Relaxed structures: Fm-3m MgS(100) on Pnma CaTiO3(001)

6 cells of MgS(100) on 2 of CaTiO3(001), with [011] along [010]; the film is strained by +4.0% and −0.9% in the plane and −0.7% along its normal. The learned potential PET-MAD placed the film on the substrate, for up to three pairs of terminations. DFT then relaxed up to 6 Å on each side of the interface, with the rest of the substrate held and the rest of the film rigid, and the same atoms of each slab alone.

The interface (28 Ca, 42 Mg, 84 O, 42 S and 28 Ti atoms), relaxed in r2SCAN+rVV10:
224
Lattice="0 7.62 0 -10.8882 0 0 0 0 50.4" pbc="T T F"
O -9.116 0.066 7.397
O -3.672 0.066 7.397
O -9.116 3.748 7.397
O -3.672 3.748 7.397
O -5.629 5.718 7.871
O -0.185 5.718 7.871
Ca -8.003 5.718 8.096
Ca -2.559 5.718 8.096
Ca -7.963 1.909 8.307
O -5.611 1.907 8.335
Ca -2.519 1.909 8.307
O -0.167 1.907 8.335
Ti -10.605 3.86 8.324
Ti -5.161 3.86 8.324
Ti -10.604 7.574 8.323
Ti -5.16 7.574 8.323
O -7.079 4.017 9.404
O -1.635 4.017 9.404
O -7.079 7.417 9.405
O -1.635 7.417 9.405
O -9.837 7.368 9.95
O -4.393 7.368 9.95
O -9.838 4.062 9.952
O -4.394 4.062 9.952
O -8.315 1.905 10.582
O -2.871 1.905 10.582
Ti -8.095 0.005 10.958
Ti -2.651 0.005 10.958
Ca -10.644 1.906 11.033
Ca -5.2 1.906 11.033
Ti -8.095 3.811 10.959
Ti -2.651 3.811 10.959
Ca -5.654 5.717 10.975
Ca -0.21 5.717 10.975
O -8.051 5.715 11.373
O -2.607 5.715 11.373
O -6.59 0.312 12.107
O -1.146 0.312 12.107
O -6.591 3.498 12.107
O -1.147 3.498 12.107
O -9.309 0.304 12.543
O -3.865 0.304 12.543
O -9.309 3.506 12.543
O -3.865 3.506 12.543
O -10.789 5.715 13.257
O -5.345 5.715 13.257
Ca -7.941 1.905 13.622
Ca -2.497 1.905 13.622
Ti -5.444 0 13.666
Ti 0 0 13.666
Ti -5.444 3.81 13.666
Ti 0 3.81 13.666
Ca -8.391 5.715 13.709
Ca -2.947 5.715 13.709
O -5.543 1.905 14.074
O -0.099 1.905 14.074
O -7.024 4.114 14.788
O -1.579 4.114 14.788
O -7.024 7.316 14.788
O -1.579 7.316 14.788
O -9.746 4.114 15.225
O -4.302 4.114 15.225
O -9.746 7.316 15.225
O -4.302 7.316 15.225
O -8.265 1.905 15.939
O -2.821 1.905 15.939
Ti -8.166 0 16.347
Ti -2.722 0 16.347
Ti -8.166 3.81 16.347
Ti -2.722 3.81 16.347
Ca -5.669 5.715 16.303
Ca -0.225 5.715 16.303
Ca -10.663 1.905 16.391
Ca -5.219 1.905 16.391
O -8.067 5.715 16.755
O -2.623 5.715 16.755
O -6.587 0.304 17.469
O -1.143 0.304 17.469
O -6.587 3.506 17.469
O -1.143 3.506 17.469
O -9.309 0.304 17.906
O -3.865 0.304 17.906
O -9.309 3.506 17.906
O -3.865 3.506 17.906
O -10.789 5.715 18.62
O -5.345 5.715 18.62
Ti -5.444 0 19.028
Ti 0 0 19.028
Ca -7.941 1.905 18.984
Ca -2.497 1.905 18.984
Ti -5.444 3.81 19.028
Ti 0 3.81 19.028
Ca -8.391 5.715 19.072
Ca -2.947 5.715 19.072
O -5.543 1.905 19.436
O -0.099 1.905 19.436
O -7.021 4.106 20.102
O -1.566 4.1 20.12
O -7.021 7.324 20.102
O -1.566 7.33 20.12
O -9.744 4.099 20.622
O -4.267 4.1 20.607
O -9.744 7.331 20.622
O -4.267 7.33 20.607
O -2.763 1.906 21.346
O -8.304 1.905 21.355
Ca -5.736 5.715 21.532
Ca -10.668 1.905 21.713
Ca -5.166 1.904 21.683
Ti -2.723 3.83 21.705
Ca -0.172 5.715 21.703
Ti -2.723 7.595 21.707
Ti -8.228 3.815 21.763
Ti -8.229 7.614 21.763
O -8.047 5.715 22.085
O -2.511 5.715 22.068
O -6.448 0.21 22.608
O -6.447 3.599 22.608
O -0.957 0.193 22.718
O -0.957 3.618 22.718
O -3.636 0.174 23.348
O -3.636 3.636 23.348
O -9.096 0.17 23.427
O -9.096 3.64 23.427
O -5.227 5.715 23.882
Ti -5.494 0.008 24.113
Ti -5.494 3.801 24.113
Ti -0.181 0.044 24.328
O -5.285 1.905 24.31
Ti -0.181 3.766 24.328
O -10.678 5.715 24.252
Ca -2.854 5.714 24.43
Ca -8.18 5.715 24.51
O -10.684 1.905 24.607
Ca -8.008 1.905 24.684
Ca -2.848 1.905 24.709
O -6.758 3.913 25.379
O -1.676 3.857 25.359
O -6.758 7.517 25.38
O -1.676 7.572 25.359
S -4.159 5.714 27.14
S -4.134 1.904 27.281
Mg -6.136 3.855 27.325
Mg -6.136 7.574 27.325
Mg -2.213 3.849 27.391
Mg -2.213 7.58 27.391
S -7.957 1.905 27.512
S -8 5.714 27.525
S -0.455 5.714 27.623
S -0.491 1.904 27.656
Mg -9.68 0.013 27.858
Mg -9.68 3.796 27.858
Mg -4.171 1.904 29.94
S -5.99 3.817 29.974
S -2.409 3.826 30.049
Mg -4.183 5.714 29.991
S -5.99 7.612 29.974
S -2.409 7.603 30.049
Mg -7.789 1.904 30.108
Mg -0.609 1.904 30.137
Mg -7.806 5.714 30.102
Mg -0.592 5.714 30.131
S -9.614 0.006 30.242
S -9.615 3.803 30.242
S -7.82 1.904 32.679
S -4.19 1.904 32.679
S -0.561 1.904 32.679
Mg -9.634 3.809 32.679
Mg -6.005 3.809 32.679
Mg -2.375 3.809 32.679
S -7.82 5.714 32.679
S -4.19 5.714 32.679
S -0.561 5.714 32.679
Mg -9.634 7.619 32.679
Mg -6.005 7.619 32.679
Mg -2.375 7.619 32.679
Mg -7.82 1.904 35.251
Mg -4.19 1.904 35.251
Mg -0.561 1.904 35.251
S -9.634 3.809 35.251
S -6.005 3.809 35.251
S -2.375 3.809 35.251
Mg -7.82 5.714 35.251
Mg -4.19 5.714 35.251
Mg -0.561 5.714 35.251
S -9.634 7.619 35.251
S -6.005 7.619 35.251
S -2.375 7.619 35.251
S -7.82 1.904 37.823
S -4.19 1.904 37.823
S -0.561 1.904 37.823
Mg -9.634 3.809 37.823
Mg -6.005 3.809 37.823
Mg -2.375 3.809 37.823
S -7.82 5.714 37.823
S -4.19 5.714 37.823
S -0.561 5.714 37.823
Mg -9.634 7.619 37.823
Mg -6.005 7.619 37.823
Mg -2.375 7.619 37.823
Mg -7.819 1.904 40.439
Mg -4.19 1.904 40.439
Mg -0.56 1.904 40.439
S -9.635 3.806 40.364
S -6.006 3.806 40.364
S -2.377 3.806 40.364
Mg -7.819 5.714 40.439
Mg -4.19 5.714 40.439
Mg -0.56 5.714 40.439
S -9.635 7.616 40.364
S -6.006 7.616 40.364
S -2.377 7.616 40.364
Mg -9.637 0 42.852
Mg -6.008 0 42.852
Mg -2.379 0 42.852
Mg -9.637 3.81 42.852
Mg -6.008 3.81 42.852
Mg -2.379 3.81 42.852
S -7.821 1.9 43.03
S -4.192 1.9 43.03
S -0.562 1.9 43.03
S -7.821 5.71 43.03
S -4.192 5.71 43.03
S -0.562 5.71 43.03

The strained slab of Fm-3m MgS(100) alone (42 Mg and 42 S atoms), relaxed in r2SCAN+rVV10:
84
Lattice="0 7.62 0 -10.8882 0 0 0 0 28.8" pbc="T T F"
S -7.818 1.901 6.605
S -4.189 1.901 6.605
S -0.559 1.901 6.605
S -7.818 5.711 6.605
S -4.189 5.711 6.605
S -0.559 5.711 6.605
Mg -9.633 3.808 6.787
Mg -6.004 3.808 6.787
Mg -2.375 3.808 6.787
Mg -9.633 7.618 6.787
Mg -6.004 7.618 6.787
Mg -2.374 7.618 6.787
Mg -7.817 1.904 9.21
Mg -4.188 1.904 9.21
Mg -0.558 1.904 9.21
Mg -7.817 5.714 9.21
Mg -4.188 5.714 9.21
Mg -0.558 5.714 9.21
S -9.632 3.809 9.273
S -6.002 3.809 9.273
S -2.373 3.809 9.273
S -9.632 7.619 9.273
S -6.002 7.619 9.273
S -2.373 7.619 9.273
Mg -9.63 0.002 11.828
Mg -6.001 0.002 11.828
Mg -2.371 0.002 11.828
S -7.815 1.907 11.828
S -4.186 1.907 11.828
S -0.557 1.907 11.828
Mg -9.63 3.812 11.828
Mg -6.001 3.812 11.828
Mg -2.371 3.812 11.828
S -7.815 5.717 11.828
S -4.186 5.717 11.828
S -0.557 5.717 11.828
S -9.63 0.002 14.4
S -6.001 0.002 14.4
S -2.371 0.002 14.4
Mg -7.815 1.907 14.4
Mg -4.186 1.907 14.4
Mg -0.557 1.907 14.4
S -9.63 3.812 14.4
S -6.001 3.812 14.4
S -2.371 3.812 14.4
Mg -7.815 5.717 14.4
Mg -4.186 5.717 14.4
Mg -0.557 5.717 14.4
Mg -9.63 0.002 16.972
Mg -6.001 0.002 16.972
Mg -2.371 0.002 16.972
S -7.815 1.907 16.972
S -4.186 1.907 16.972
S -0.557 1.907 16.972
Mg -9.63 3.812 16.972
Mg -6.001 3.812 16.972
Mg -2.371 3.812 16.972
S -7.815 5.717 16.972
S -4.186 5.717 16.972
S -0.557 5.717 16.972
S -9.631 3.809 19.513
S -6.002 3.809 19.513
S -2.372 3.809 19.513
S -9.631 7.619 19.513
S -6.002 7.619 19.513
S -2.372 7.619 19.513
Mg -7.815 1.908 19.588
Mg -4.185 1.908 19.588
Mg -0.556 1.908 19.588
Mg -7.815 5.718 19.588
Mg -4.185 5.718 19.588
Mg -0.556 5.718 19.588
Mg -9.633 0.003 22.001
Mg -6.004 0.003 22.001
Mg -2.374 0.003 22.001
Mg -9.633 3.813 22.001
Mg -6.004 3.813 22.001
Mg -2.374 3.813 22.001
S -7.817 1.904 22.18
S -4.188 1.904 22.18
S -0.558 1.904 22.18
S -7.817 5.714 22.18
S -4.188 5.714 22.18
S -0.558 5.714 22.18
